Relaxed surfaces of Sb2CrO6 (C2/c)

Miller indices refer to the conventional cell with roughly a = 32.6 Å, b = 4.7 Å, c = 5.5 Å, beta = 102.5°. A slab's termination, or an adsorbate's site, needn't be the most stable one. Unless it was free, the lattice is the bulk crystal's, which may come from another functional.

A (010) slab (20 Cr, 120 O and 40 Sb atoms), relaxed in r2SCAN+U with the first 76 atoms held:
180
Lattice="5.538 0 0 0.7469 32.1651 0 0 0 27.8883" pbc="T T F"
O 3.819 2.258 11.387
O 5.235 29.907 11.387
O 1.05 2.258 11.821
O 2.466 29.907 11.821
O 4.915 4.768 11.9
O 3.19 7.286 11.887
O 1.476 9.787 11.898
O 5.26 12.366 11.859
O 3.794 19.8 11.859
O 2.04 22.379 11.898
O 5.864 24.879 11.887
O 4.139 27.397 11.9
O 3.568 14.921 11.972
O 5.486 17.244 11.972
Sb 1.758 16.083 12.622
Sb 5.039 3.004 12.733
Sb 4.015 29.161 12.733
Cr 3.29 5.516 12.781
Sb 1.571 8.041 12.774
Cr 5.391 10.567 12.767
Sb 3.642 13.079 12.815
Sb 5.412 19.086 12.815
Cr 3.663 21.599 12.767
Sb 1.945 24.124 12.774
Cr 5.764 26.649 12.781
Sb 1.385 0 12.926
O 5.113 1.162 13.576
O 3.766 11.315 13.648
O 5.288 20.85 13.648
O 3.941 31.003 13.576
O 3.421 3.717 13.689
O 1.666 6.296 13.65
O 5.491 8.796 13.66
O 2.092 13.824 13.727
O 1.424 18.341 13.727
O 3.563 23.369 13.66
O 1.85 25.869 13.65
O 5.633 28.448 13.689
O 0.652 3.717 14.2
O 4.435 6.296 14.238
O 2.722 8.796 14.228
O 0.997 11.315 14.24
O 4.861 13.824 14.161
O 4.193 18.341 14.161
O 2.519 20.85 14.24
O 0.794 23.369 14.228
O 4.619 25.869 14.238
O 2.864 28.448 14.2
O 2.344 1.162 14.312
O 1.172 31.003 14.312
Sb 4.154 0 14.963
Cr 0.521 5.516 15.107
Sb 4.34 8.041 15.114
Cr 2.621 10.567 15.121
Sb 0.873 13.079 15.073
Sb 2.643 19.086 15.073
Cr 0.894 21.599 15.121
Sb 4.714 24.124 15.114
Cr 2.995 26.649 15.107
Sb 2.27 3.004 15.155
Sb 1.246 29.161 15.155
Sb 4.527 16.083 15.266
O 0.799 14.921 15.917
O 2.717 17.244 15.917
O 2.146 4.768 15.988
O 0.421 7.286 16.001
O 4.245 9.787 15.991
O 2.491 12.366 16.029
O 1.025 19.8 16.029
O 4.809 22.379 15.991
O 3.095 24.879 16.001
O 1.37 27.397 15.988
O 3.819 2.258 16.068
O 5.235 29.907 16.068
O 1.05 2.258 16.501
O 2.466 29.907 16.501
O 5.383 11.539 7.04
O 1.018 2.244 7.089
O 4.724 4.675 7.148
O 3.106 7.117 7.154
O 1.46 9.66 7.309
Sb 1.287 0.16 7.97
Sb 5.154 3.048 8.063
Sb 1.714 7.967 8.133
Sb 3.622 12.916 8.109
Cr 3.359 5.507 8.18
Cr 5.604 10.53 8.269
O 3.734 31.274 8.422
O 4.938 1.173 8.745
O 5.408 8.698 8.885
O 3.39 3.641 8.951
O 1.595 6.203 8.959
O 3.863 11.149 9.024
O 2.137 13.778 9.033
O 4.922 13.715 9.329
O 4.06 18.289 9.415
O 2.65 28.261 9.434
O 0.988 30.854 9.397
O 2.136 1.216 9.544
O 2.295 20.807 9.472
O 0.642 23.26 9.476
O 4.39 25.776 9.476
O 0.639 3.745 9.568
O 4.416 6.251 9.602
O 2.7 8.74 9.639
O 1.061 11.297 9.553
Sb 4.68 32.019 9.927
Sb 0.9 13.185 10.407
Sb 2.71 19.179 10.374
Sb 4.77 24.162 10.423
Sb 2.28 2.968 10.469
Cr 0.527 5.485 10.467
Sb 4.354 8.013 10.455
Cr 2.673 10.542 10.493
Sb 4.4 16.312 10.487
Cr 0.916 21.681 10.502
Cr 3.001 26.706 10.496
Sb 1.309 29.198 10.457
O 0.819 14.943 11.239
O 2.618 17.254 11.177
O 2.162 4.763 11.303
O 0.439 7.288 11.31
O 4.273 9.762 11.326
O 2.484 12.331 11.35
O 0.973 19.747 11.284
O 4.724 22.354 11.287
O 3.048 24.832 11.304
O 1.294 27.377 11.318
O 5.253 12.331 16.539
O 4.932 4.763 16.586
O 3.208 7.288 16.578
O 1.504 9.762 16.563
O 3.588 14.943 16.649
O 3.742 19.747 16.604
O 1.955 22.354 16.601
O 5.817 24.832 16.584
O 4.063 27.377 16.571
O 5.387 17.254 16.711
Sb 5.049 2.968 17.419
Cr 3.296 5.485 17.421
Sb 1.585 8.013 17.434
Cr 5.442 10.542 17.395
Sb 1.631 16.312 17.401
Cr 3.685 21.681 17.386
Cr 5.77 26.706 17.392
Sb 4.078 29.198 17.431
Sb 3.669 13.185 17.482
Sb 5.479 19.179 17.515
Sb 2.001 24.162 17.465
Sb 1.91 32.019 17.96
O 5.469 8.74 18.249
O 4.906 1.215 18.343
O 3.408 3.744 18.32
O 1.647 6.251 18.287
O 3.83 11.297 18.335
O 5.064 20.807 18.416
O 3.411 23.26 18.412
O 1.621 25.776 18.412
O 1.291 18.289 18.474
O 5.418 28.261 18.454
O 3.757 30.856 18.489
O 2.153 13.715 18.559
O 0.621 3.641 18.937
O 4.364 6.203 18.929
O 1.094 11.149 18.864
O 4.905 13.778 18.855
O 2.64 8.698 19.003
O 2.169 1.172 19.143
O 0.964 31.273 19.464
Cr 2.835 10.53 19.619
Cr 0.59 5.507 19.708
Sb 2.386 3.047 19.825
Sb 4.483 7.967 19.756
Sb 0.853 12.916 19.779
Sb 4.056 0.16 19.917
O 4.229 9.659 20.579
O 1.955 4.674 20.74
O 0.338 7.117 20.735
O 3.788 2.243 20.798
O 2.615 11.54 20.848

A (210) slab (20 Cr, 120 O and 40 Sb atoms, net moment 2 μB), relaxed in r2SCAN+U with the first 83 atoms held:
180
Lattice="5.538 0 0 0.7469 33.4997 0 0 0 27.8863" pbc="T T F"
O 3.766 11.601 11.425
O 5.486 17.763 11.473
O 1.05 2.108 11.634
O 1.025 20.39 11.588
O 4.619 26.718 11.565
O 2.146 4.661 11.843
Sb 1.758 16.465 11.773
O 5.633 29.348 11.758
Sb 4.34 8.048 11.918
Sb 4.714 24.798 11.918
O 0.997 11.435 11.994
O 3.794 20.247 12.079
Sb 2.131 33.13 12.064
O 2.092 13.988 12.203
O 2.864 29.205 12.249
O 4.809 22.877 12.272
O 4.915 4.495 12.412
O 3.941 31.833 12.364
O 0.421 7.075 12.559
Cr 2.621 10.471 12.631
O 4.861 13.867 12.619
Cr 2.995 27.224 12.617
Sb 5.039 2.568 12.718
Sb 5.412 19.295 12.797
O 2.04 22.713 12.836
O 5.113 0.564 13.013
O 3.095 25.275 12.981
O 3.19 6.917 13.103
O 1.172 31.627 13.07
O 4.245 9.479 13.247
Sb 0.873 12.896 13.287
Sb 1.246 29.623 13.366
Cr 3.29 4.967 13.467
O 1.424 18.325 13.465
Cr 3.663 21.721 13.453
O 5.864 25.116 13.525
O 2.344 0.359 13.72
O 1.37 27.697 13.672
O 3.421 2.986 13.835
O 1.476 9.315 13.812
O 4.193 18.204 13.881
O 2.491 11.944 14.005
Sb 4.9 32.561 14.02
O 5.288 20.756 14.09
Sb 1.571 7.394 14.166
Sb 1.945 24.144 14.166
O 4.139 27.531 14.241
O 0.652 2.844 14.326
Sb 4.527 15.726 14.311
O 5.235 30.084 14.45
O 1.666 5.473 14.519
O 5.26 11.801 14.496
O 0.799 14.429 14.611
O 2.519 20.591 14.659
O 3.563 23.171 14.806
Cr 5.391 9.821 14.865
Cr 5.764 26.567 14.878
O 2.466 29.963 14.866
Sb 2.27 1.892 15.044
Sb 2.643 18.664 14.965
O 4.435 5.309 15.084
O 5.491 7.871 15.228
O 3.568 14.224 15.318
O 2.717 16.66 15.261
O 0.794 23.013 15.35
O 1.85 25.575 15.495
Sb 4.015 28.992 15.534
Sb 3.642 12.219 15.613
O 3.819 0.921 15.712
Cr 0.521 4.317 15.7
Cr 0.894 21.063 15.714
O 2.722 7.713 15.772
O 3.766 10.293 15.919
O 5.486 16.455 15.967
O 1.05 0.8 16.128
O 1.025 19.082 16.082
O 4.619 25.41 16.059
O 2.146 3.353 16.337
Sb 1.758 15.157 16.267
O 5.633 28.04 16.252
Sb 4.34 6.74 16.413
Sb 4.714 23.49 16.413
O 0.997 10.127 16.488
O 0.936 3.505 7.064
O 2.803 0.38 7.192
Sb 1.116 1.428 7.428
O 3.694 22.352 7.665
O 4.658 5.864 7.803
O 0.839 33.338 8.008
O 4.762 2.148 8.316
Sb 5.069 4.081 8.282
Sb 5.459 20.726 8.321
O 2.064 24.069 8.446
O 3.023 8.177 8.515
Sb 1.285 30.679 8.763
Sb 3.862 0.375 8.873
O 1.398 19.624 8.977
Cr 3.272 6.376 9.073
Cr 3.461 22.974 9.129
O 5.833 26.423 9.052
O 2.028 1.844 9.151
O 1.267 10.578 9.21
O 3.324 4.347 9.291
O 4.168 19.612 9.281
O 1.31 28.823 9.341
Sb 1.618 8.762 9.68
O 5.205 22.165 9.687
Sb 1.789 25.457 9.719
O 5.025 12.964 9.818
Sb 4.75 16.876 9.782
O 4.199 28.706 9.818
O 5.263 31.308 9.798
O 0.618 4.215 9.879
O 1.551 6.793 9.997
O 2.464 21.876 10.146
O 0.811 15.806 10.178
O 3.636 24.54 10.24
O 2.538 31.219 10.204
Cr 5.711 27.874 10.305
Cr 5.42 11.186 10.427
Sb 2.637 19.843 10.452
Sb 2.277 3.199 10.553
O 4.389 6.591 10.615
O 5.427 9.152 10.689
O 3.541 15.449 10.672
O 2.774 17.932 10.784
O 0.83 24.289 10.955
O 1.85 26.869 11.047
Sb 4.051 30.292 11
Sb 3.724 13.543 11.125
O 3.815 2.208 11.192
Cr 0.517 5.629 11.233
O 2.705 9.023 11.296
Cr 0.854 22.349 11.269
O 3.758 18.834 16.613
O 2.07 12.686 16.721
O 4.775 21.554 16.716
O 2.841 27.876 16.739
Sb 2.163 31.811 16.685
O 4.981 3.235 16.897
O 3.961 30.455 16.909
O 0.446 5.781 17.039
Cr 2.672 9.275 17.138
Cr 3.023 25.919 17.069
Sb 4.972 1.263 17.197
O 4.907 12.563 17.175
Sb 5.519 17.999 17.34
O 1.954 21.329 17.334
O 3.053 23.947 17.388
O 1.115 30.337 17.601
O 3.263 5.656 17.666
O 4.336 8.225 17.712
O 5.904 32.854 17.697
Sb 0.864 11.49 17.784
Cr 3.279 3.633 17.883
Cr 3.729 20.433 17.877
Sb 1.245 28.403 17.891
O 5.77 23.692 18.098
O 1.244 16.927 18.151
O 1.406 26.372 18.173
O 1.691 8.027 18.327
O 3.119 32.418 18.276
O 2.57 10.628 18.385
O 3.671 1.859 18.488
O 5.09 19.383 18.615
Sb 2.076 22.786 18.63
Sb 4.746 31.348 18.597
Sb 1.519 6.037 18.657
O 4.199 26.089 18.662
O 1.88 4.22 19.117
Cr 5.598 8.591 19.065
O 5.246 28.643 19.055
O 5.55 10.442 19.189
Cr 5.951 25.282 19.207
O 3.476 21.696 19.312
O 2.479 28.612 19.369
O 5.687 6.766 19.778
O 1.804 24.171 19.9
Sb 3.967 27.524 20.036
O 5.739 25.943 20.667

A (210) slab (20 Cr, 120 O and 40 Sb atoms, net moment 1.7 μB), relaxed in r2SCAN+U with the first 83 atoms held:
180
Lattice="5.538 0 0 0.7469 33.4997 0 0 0 27.8863" pbc="T T F"
O 3.766 11.601 11.425
O 5.486 17.763 11.473
O 1.05 2.108 11.634
O 1.025 20.39 11.588
O 4.619 26.718 11.565
O 2.146 4.661 11.843
Sb 1.758 16.465 11.773
O 5.633 29.348 11.758
Sb 4.34 8.048 11.918
Sb 4.714 24.798 11.918
O 0.997 11.435 11.994
O 3.794 20.247 12.079
Sb 2.131 33.13 12.064
O 2.092 13.988 12.203
O 2.864 29.205 12.249
O 4.809 22.877 12.272
O 4.915 4.495 12.412
O 3.941 31.833 12.364
O 0.421 7.075 12.559
Cr 2.621 10.471 12.631
O 4.861 13.867 12.619
Cr 2.995 27.224 12.617
Sb 5.039 2.568 12.718
Sb 5.412 19.295 12.797
O 2.04 22.713 12.836
O 5.113 0.564 13.013
O 3.095 25.275 12.981
O 3.19 6.917 13.103
O 1.172 31.627 13.07
O 4.245 9.479 13.247
Sb 0.873 12.896 13.287
Sb 1.246 29.623 13.366
Cr 3.29 4.967 13.467
O 1.424 18.325 13.465
Cr 3.663 21.721 13.453
O 5.864 25.116 13.525
O 2.344 0.359 13.72
O 1.37 27.697 13.672
O 3.421 2.986 13.835
O 1.476 9.315 13.812
O 4.193 18.204 13.881
O 2.491 11.944 14.005
Sb 4.9 32.561 14.02
O 5.288 20.756 14.09
Sb 1.571 7.394 14.166
Sb 1.945 24.144 14.166
O 4.139 27.531 14.241
O 0.652 2.844 14.326
Sb 4.527 15.726 14.311
O 5.235 30.084 14.45
O 1.666 5.473 14.519
O 5.26 11.801 14.496
O 0.799 14.429 14.611
O 2.519 20.591 14.659
O 3.563 23.171 14.806
Cr 5.391 9.821 14.865
Cr 5.764 26.567 14.878
O 2.466 29.963 14.866
Sb 2.27 1.892 15.044
Sb 2.643 18.664 14.965
O 4.435 5.309 15.084
O 5.491 7.871 15.228
O 3.568 14.224 15.318
O 2.717 16.66 15.261
O 0.794 23.013 15.35
O 1.85 25.575 15.495
Sb 4.015 28.992 15.534
Sb 3.642 12.219 15.613
O 3.819 0.921 15.712
Cr 0.521 4.317 15.7
Cr 0.894 21.063 15.714
O 2.722 7.713 15.772
O 3.766 10.293 15.919
O 5.486 16.455 15.967
O 1.05 0.8 16.128
O 1.025 19.082 16.082
O 4.619 25.41 16.059
O 2.146 3.353 16.337
Sb 1.758 15.157 16.267
O 5.633 28.04 16.252
Sb 4.34 6.74 16.413
Sb 4.714 23.49 16.413
O 0.997 10.127 16.488
O 3.004 0.564 7.1
Sb 1.145 1.363 7.133
O 0.972 3.482 7.062
O 2.615 30.003 7.607
O 3.757 22.454 7.662
O 4.688 5.802 7.815
O 1.138 32.719 8.081
Sb 5.123 4.014 8.275
Sb 5.473 20.726 8.35
O 2.784 26.788 8.262
O 4.936 2.034 8.441
O 3.037 8.143 8.513
O 1.971 23.937 8.521
Cr 2.846 28.48 8.538
Sb 1.326 30.981 8.82
Sb 3.722 0.505 8.902
O 1.39 19.6 8.992
O 2.087 1.795 9.111
Cr 3.297 6.339 9.066
Cr 3.43 22.982 9.119
O 5.744 26.414 9.128
O 1.273 10.559 9.206
O 3.367 4.285 9.283
O 4.155 19.614 9.275
O 1.256 28.994 9.289
Sb 1.842 25.525 9.586
Sb 1.629 8.741 9.674
O 5.179 22.16 9.715
O 5.03 12.962 9.821
Sb 4.749 16.869 9.783
O 4.09 28.786 9.786
O 5.226 31.287 9.83
O 0.649 4.2 9.88
O 1.568 6.772 9.996
O 2.461 21.863 10.132
O 0.816 15.81 10.175
O 3.622 24.539 10.216
O 2.544 31.267 10.289
Cr 5.427 11.176 10.428
Cr 5.749 27.769 10.415
Sb 2.281 3.187 10.546
Sb 2.634 19.835 10.461
O 4.397 6.583 10.614
O 5.434 9.142 10.684
O 3.544 15.449 10.677
O 2.782 17.928 10.793
O 0.84 24.342 10.944
O 1.892 26.913 11.003
Sb 3.725 13.537 11.127
Sb 4.065 30.328 11.074
O 3.802 2.171 11.205
Cr 0.525 5.629 11.232
O 2.711 9.022 11.288
Cr 0.857 22.385 11.255
O 3.758 18.837 16.614
O 2.063 12.662 16.689
O 4.776 21.556 16.721
O 2.841 27.873 16.737
Sb 2.15 31.832 16.688
O 4.994 3.208 16.871
O 3.968 30.447 16.907
O 0.436 5.77 17.094
O 4.831 12.644 17.088
Cr 3.023 25.916 17.068
Sb 4.99 1.258 17.191
Sb 5.516 17.995 17.334
O 1.954 21.328 17.335
Cr 2.696 9.166 17.356
O 3.052 23.947 17.387
O 1.122 30.331 17.6
O 3.282 5.62 17.703
O 4.211 8.263 17.658
O 5.909 32.825 17.663
Sb 0.785 11.619 17.776
Cr 3.289 3.569 17.857
Cr 3.732 20.43 17.878
Sb 1.249 28.405 17.889
O 1.618 8.213 18.077
O 5.769 23.695 18.103
O 1.241 16.935 18.163
O 1.407 26.37 18.177
O 3.119 32.417 18.275
O 2.902 10.371 18.373
O 3.71 1.806 18.499
O 5.089 19.38 18.613
Sb 2.079 22.782 18.629
Sb 4.747 31.346 18.588
O 4.206 26.084 18.659
Sb 1.57 5.876 18.779
O 1.864 3.98 19.014
O 5.252 28.637 19.057
Cr 5.955 25.279 19.207
O 3.479 21.697 19.315
O 2.482 28.607 19.37
O 1.812 24.175 19.893
Sb 3.968 27.521 20.031
O 5.737 25.92 20.669

A (310) slab (12 Cr, 72 O and 24 Sb atoms, net moment 0.9 μB), relaxed in r2SCAN+U with the first 50 atoms held:
108
Lattice="5.538 0 0 -2.3955 17.5483 0 0 0 28.6872" pbc="T T F"
O 0.652 2.368 11.43
O 1.476 8.852 11.748
Sb 0.873 12.471 11.686
Sb 1.571 6.901 11.853
Sb 2.27 1.332 12.02
O 1.666 4.951 11.958
O 2.491 11.435 12.277
O 4.435 4.716 12.497
O 3.819 0.284 12.558
O -0.278 11.23 12.745
Cr -0.148 9.219 12.857
O 1.05 0.11 12.956
Cr 0.521 3.653 12.981
O -0.047 7.239 12.968
Sb -1.011 15.147 13.065
O 0.799 13.822 13.196
O 2.146 2.615 13.489
O 2.722 7.012 13.488
Sb 3.642 11.502 13.906
O 3.568 13.527 13.87
O 4.915 2.378 14.032
Sb 4.34 5.965 13.998
O 3.766 9.552 13.964
Sb 5.039 0.428 14.09
O 2.717 15.951 14.126
O 0.421 4.918 14.508
O 0.997 9.315 14.507
O -0.052 15.657 14.8
Sb 1.758 14.332 14.932
O 3.19 4.691 15.028
Cr 2.621 8.277 15.015
O 2.092 11.82 15.041
Cr 3.29 2.712 15.139
O 3.421 0.7 15.251
O -0.677 11.646 15.438
O 4.245 7.214 15.499
O 0.652 0.495 15.719
O 1.476 6.979 16.038
Sb 0.873 10.598 15.976
Sb 1.571 5.029 16.143
O 1.666 3.079 16.248
Sb -0.126 17.007 16.31
O 2.491 9.562 16.566
O 4.435 2.843 16.786
O 1.424 15.959 16.848
O -0.278 9.358 17.035
Cr -0.148 7.346 17.147
O -1.345 15.786 17.245
Cr 0.521 1.781 17.271
O -0.047 5.366 17.257
O 0.516 5.006 7.306
Sb 2.294 3.361 7.725
O 3.78 2.21 8.271
O 4.481 6.719 8.275
O 1.01 2.143 8.57
Sb -0.876 17.004 8.725
Cr 0.333 5.468 8.851
O 0.747 15.831 8.856
O 2.071 4.609 9.276
O 2.665 8.936 9.283
Sb 3.685 13.445 9.45
O -1.974 15.488 9.566
O 4.864 4.271 9.738
O 5.134 0.285 9.818
Sb 5.017 2.221 9.763
Sb 4.202 7.829 9.776
O 3.675 11.235 9.976
O 0.492 6.886 10.165
O 1.066 11.022 10.297
O 2.319 0.103 10.468
Sb 1.741 16.18 10.507
Cr 2.613 10.206 10.608
O 2.079 13.588 10.58
O 3.216 6.53 10.815
Cr 3.25 4.561 10.894
O 3.442 2.599 10.985
O -0.646 13.454 11.007
O 4.241 9.075 11.249
O 0.848 11.901 17.516
Sb -0.962 13.229 17.502
O 2.173 0.755 17.788
O 2.748 5.153 17.771
O 3.563 11.636 18.24
O 4.998 0.545 18.321
Sb 4.335 4.099 18.261
O 3.796 7.705 18.252
Sb 3.665 9.678 18.278
Sb 2.581 16.098 18.365
O 2.768 14.145 18.618
O 1.028 7.327 18.692
O 0.443 3.06 18.779
O -0.018 13.632 19.159
Cr 3.303 0.817 19.349
Cr 2.717 6.489 19.295
Sb 1.616 12.529 19.33
O 3.273 2.856 19.376
O 2.062 9.919 19.413
O 1.287 16.529 19.725
O 4.354 5.389 19.757
O -0.605 9.744 19.83
Sb 0.87 8.538 20.172
O 1.713 5.099 20.327
Sb 1.533 3.087 20.403
O 1.902 1.233 20.646
O 2.574 7.635 20.701
Cr 0.082 5.544 21.142
O 0.021 7.378 21.464
O 0.177 3.659 21.628

A (210) slab (20 Cr, 120 O and 40 Sb atoms), relaxed in r2SCAN+U with the first 76 atoms held:
180
Lattice="5.538 0 0 0.7469 33.4997 0 0 0 27.4716" pbc="T T F"
O 2.146 4.661 11.413
Sb 4.34 8.048 11.489
Sb 4.714 24.798 11.489
O 0.997 11.435 11.564
O 3.794 20.247 11.649
Sb 2.131 33.13 11.634
O 2.092 13.988 11.773
O 4.809 22.877 11.842
O 2.864 29.205 11.819
O 3.941 31.833 11.934
O 4.915 4.495 11.982
O 0.421 7.075 12.129
Cr 2.621 10.471 12.201
O 4.861 13.867 12.189
Cr 2.995 27.224 12.188
Sb 5.039 2.568 12.289
Sb 5.412 19.295 12.368
O 2.04 22.713 12.407
O 5.113 0.564 12.584
O 3.095 25.275 12.551
O 1.172 31.627 12.641
O 3.19 6.917 12.674
O 4.245 9.479 12.818
Sb 0.873 12.896 12.857
Sb 1.246 29.623 12.936
Cr 3.29 4.967 13.037
O 1.424 18.325 13.035
Cr 3.663 21.721 13.023
O 5.864 25.116 13.096
O 1.37 27.697 13.243
O 2.344 0.359 13.29
O 3.421 2.986 13.406
O 1.476 9.315 13.382
O 4.193 18.204 13.452
O 2.491 11.944 13.575
Sb 4.9 32.561 13.59
Sb 1.571 7.394 13.736
O 5.288 20.756 13.66
Sb 1.945 24.144 13.736
O 4.139 27.531 13.811
O 0.652 2.844 13.896
Sb 4.527 15.726 13.881
O 5.235 30.084 14.02
O 1.666 5.473 14.089
O 5.26 11.801 14.066
O 0.799 14.429 14.182
O 2.519 20.591 14.229
Cr 5.391 9.821 14.435
O 3.563 23.171 14.376
Cr 5.764 26.567 14.448
O 2.466 29.963 14.436
Sb 2.643 18.664 14.536
Sb 2.27 1.892 14.615
O 4.435 5.309 14.654
O 5.491 7.871 14.798
O 2.717 16.66 14.831
O 3.568 14.224 14.888
O 0.794 23.013 14.921
O 1.85 25.575 15.065
Sb 4.015 28.992 15.104
Sb 3.642 12.219 15.183
O 3.819 0.921 15.282
Cr 0.521 4.317 15.271
O 2.722 7.713 15.343
Cr 0.894 21.063 15.284
O 3.766 10.293 15.49
O 5.486 16.455 15.537
O 4.619 25.41 15.629
O 1.05 0.8 15.699
O 1.025 19.082 15.653
Sb 1.758 15.157 15.837
O 5.633 28.04 15.822
O 2.146 3.353 15.907
Sb 4.34 6.74 15.983
Sb 4.714 23.49 15.983
O 0.997 10.127 16.059
O 3.682 22.393 7.22
Sb 5.458 20.762 7.876
O 2.059 24.136 7.996
O 2.98 8.132 8.079
Sb 1.161 31.579 8.444
O 1.402 19.668 8.533
O 1.979 2.058 8.583
O 3.339 4.576 8.72
Cr 3.46 23.007 8.692
O 5.833 26.513 8.66
Sb 5.555 1.894 8.826
Cr 3.141 6.357 8.806
O 1.247 10.623 8.787
O 4.169 19.641 8.836
O 1.214 28.941 8.938
O 1.021 33.452 8.972
Sb 1.608 8.809 9.247
O 5.201 22.194 9.246
Sb 4.683 16.934 9.306
Sb 1.792 25.479 9.309
O 4.985 31.338 9.314
O 0.635 4.219 9.428
O 4.992 12.943 9.407
O 4.195 28.669 9.437
O 1.495 6.822 9.56
O 0.77 15.866 9.631
O 2.466 21.908 9.709
O 3.636 24.564 9.801
Cr 5.813 28.009 9.789
Sb 2.374 3.386 9.932
Cr 5.387 11.179 10.025
Sb 2.641 19.879 10.013
O 2.321 31.159 9.997
O 4.374 6.612 10.169
O 5.408 9.159 10.24
O 3.521 15.442 10.207
O 2.771 17.95 10.301
O 0.833 24.304 10.517
O 1.869 26.933 10.583
Sb 3.985 30.298 10.579
O 3.816 2.284 10.711
Sb 3.703 13.535 10.709
Cr 0.492 5.543 10.769
Cr 0.859 22.358 10.843
O 2.702 9.025 10.855
O 0.899 2.137 10.958
O 3.693 11.564 11.01
O 5.465 17.833 10.99
Sb 1.722 16.478 11.224
O 1.047 20.404 11.159
O 4.643 26.704 11.178
O 5.627 29.341 11.327
O 3.801 18.947 16.145
Sb 2.167 31.811 16.248
O 4.784 21.583 16.293
O 2.842 27.884 16.312
O 4.987 3.224 16.461
O 2.244 12.651 16.513
O 3.963 30.454 16.482
O 0.441 5.763 16.617
Cr 3.03 25.929 16.629
Cr 2.651 9.245 16.703
Sb 4.977 1.252 16.763
O 4.865 12.504 16.761
Sb 5.442 17.99 16.893
O 2.021 21.354 16.889
O 3.057 23.984 16.954
O 3.272 5.628 17.231
O 1.119 30.338 17.171
O 4.306 8.176 17.302
O 5.908 32.845 17.264
Cr 3.293 3.609 17.447
Sb 0.769 11.401 17.539
O 1.568 17.129 17.475
Sb 1.248 28.409 17.459
Cr 3.614 20.278 17.682
O 5.792 23.723 17.671
O 1.424 26.38 17.763
O 3.121 32.423 17.841
O 1.647 7.966 17.911
O 2.508 10.569 18.044
O 5.233 19.619 18.035
O 3.689 1.844 18.065
Sb 1.535 5.979 18.225
O 4.442 16.949 18.157
Sb 2.097 22.808 18.162
O 4.227 26.093 18.226
Sb 4.745 31.353 18.166
O 2.867 14.836 18.5
O 2.676 19.346 18.534
Sb 3.126 12.894 18.646
O 5.259 28.647 18.636
O 1.896 4.165 18.685
Cr 5.539 8.431 18.665
O 5.342 10.211 18.752
O 3.595 21.775 18.812
Cr 5.968 25.281 18.78
O 1.163 12.73 18.889
O 2.488 28.619 18.938
Sb 2.728 16.709 19.028
O 0.163 6.656 19.392
O 1.83 24.152 19.476
Sb 3.969 27.526 19.596
O 5.746 25.895 20.251
